Relaxed structures: Ni(001) on ZrO2(111) (baddeleyite structure)

The metal film is strained to fit the substrate, and the learned potential PET-MAD placed it. DFT then relaxed the substrate's upper half and the film's two nearest planes, with the rest of the film rigid.

The substrate's slab alone (48 O and 24 Zr atoms), relaxed in r2SCAN+rVV10:
72
Lattice="-3.1438 6.7435 0 -11.5124 -6.7435 0 0 0 25.6122" pbc="T T F"
O -8.192 -3.177 5.5
O -4.007 3.567 5.5
O -12.588 -3.841 5.769
O -10.505 -1.284 5.839
O -3.177 -1.284 5.839
O -8.403 2.902 5.769
O -14.014 -0.474 6.024
O -6.686 -0.474 6.024
Zr -8.525 -1.471 6.437
Zr -4.341 5.273 6.437
Zr -12.264 -1.862 6.503
Zr -4.935 -1.862 6.503
Zr -10.31 2.312 6.693
Zr -2.982 2.312 6.693
Zr -11.151 -5.145 6.773
Zr -6.967 1.599 6.773
O -8.873 0.697 7.093
O -1.545 0.697 7.093
O -9.082 -5.169 7.156
O -4.898 1.574 7.156
O -6.886 -2.627 7.619
O -2.702 4.117 7.619
O -11.204 -3.272 7.751
O -7.02 3.471 7.751
O -12.047 -0.917 8.326
O -4.719 -0.917 8.326
O -9.062 -1.569 8.499
O -4.878 5.175 8.499
O -11.082 -5.798 8.73
O -6.898 0.945 8.73
O -10.292 1.859 8.908
O -2.964 1.859 8.908
Zr -12.204 0.881 9.282
Zr -4.876 0.882 9.282
Zr -8.779 0.402 9.359
Zr -1.451 0.402 9.359
Zr -10.941 -2.299 9.516
Zr -6.757 4.445 9.516
Zr -7.513 -2.782 9.652
Zr -3.329 3.961 9.652
O -9.37 -3.768 9.977
O -5.186 2.976 9.977
O -12.811 -2.851 10.163
O -5.483 -2.851 10.163
O -10.656 -0.333 10.381
O -3.328 -0.333 10.381
O -7.67 -0.973 10.563
O -3.486 5.771 10.563
O -8.515 1.372 11.14
O -1.187 1.372 11.14
O -12.831 0.727 11.265
O -5.503 0.727 11.265
O -7.478 -3.457 11.754
O -10.826 -2.605 11.779
O -3.294 3.286 11.754
O -6.642 4.139 11.779
Zr -12.73 -3.5 12.12
Zr -8.546 3.243 12.12
Zr -9.394 -4.217 12.192
Zr -5.21 2.526 12.192
Zr -11.18 -0.433 12.443
Zr -3.852 -0.433 12.443
Zr -7.449 -0.033 12.382
Zr -0.121 -0.033 12.382
O -13.011 -1.43 12.862
O -5.683 -1.43 12.862
O -9.203 -0.622 13.049
O -1.875 -0.622 13.049
O -11.301 -4.8 13.122
O -7.117 1.943 13.122
O -11.51 1.273 13.381
O -4.182 1.273 13.381

The strained film alone (68 Ni atoms), relaxed in r2SCAN+rVV10:
68
Lattice="-3.1438 6.7435 0 -11.5124 -6.7435 0 0 0 25.6122" pbc="T T F"
Ni -10.225 -5.911 15.559
Ni -10.473 -3.531 15.559
Ni -8.071 -3.134 15.559
Ni -5.67 -2.738 15.559
Ni -13.122 -1.548 15.559
Ni -10.72 -1.151 15.559
Ni -8.319 -0.754 15.559
Ni -5.917 -0.358 15.559
Ni -3.516 0.039 15.559
Ni -1.114 0.436 15.559
Ni -10.968 1.229 15.559
Ni -8.566 1.626 15.559
Ni -6.165 2.023 15.559
Ni -3.763 2.419 15.559
Ni -1.362 2.816 15.559
Ni -6.412 4.403 15.559
Ni -4.011 4.799 15.559
Ni -11.55 -4.919 17.272
Ni -9.148 -4.523 17.272
Ni -11.797 -2.539 17.272
Ni -9.396 -2.143 17.272
Ni -6.994 -1.746 17.272
Ni -4.593 -1.349 17.272
Ni -2.191 -0.953 17.272
Ni -12.044 -0.159 17.272
Ni -9.643 0.237 17.272
Ni -7.241 0.634 17.272
Ni -4.84 1.031 17.272
Ni -2.439 1.427 17.272
Ni -9.89 2.617 17.272
Ni -7.489 3.014 17.272
Ni -5.087 3.411 17.272
Ni -2.686 3.807 17.272
Ni -2.933 6.187 17.272
Ni -10.226 -5.912 19.07
Ni -10.473 -3.532 19.07
Ni -8.072 -3.135 19.07
Ni -5.67 -2.738 19.07
Ni -13.122 -1.548 19.07
Ni -10.721 -1.152 19.07
Ni -8.319 -0.755 19.07
Ni -5.918 -0.358 19.07
Ni -3.516 0.038 19.07
Ni -1.115 0.435 19.07
Ni -10.968 1.228 19.07
Ni -8.567 1.625 19.07
Ni -6.165 2.022 19.07
Ni -3.764 2.418 19.07
Ni -1.362 2.815 19.07
Ni -6.413 4.402 19.07
Ni -4.011 4.798 19.07
Ni -11.55 -4.92 20.804
Ni -9.149 -4.524 20.804
Ni -11.798 -2.54 20.804
Ni -9.396 -2.143 20.804
Ni -6.995 -1.747 20.804
Ni -4.593 -1.35 20.804
Ni -2.192 -0.953 20.804
Ni -12.045 -0.16 20.804
Ni -9.644 0.237 20.804
Ni -7.242 0.633 20.804
Ni -4.841 1.03 20.804
Ni -2.439 1.427 20.804
Ni -9.891 2.617 20.804
Ni -7.49 3.013 20.804
Ni -5.088 3.41 20.804
Ni -2.687 3.807 20.804
Ni -2.934 6.187 20.804
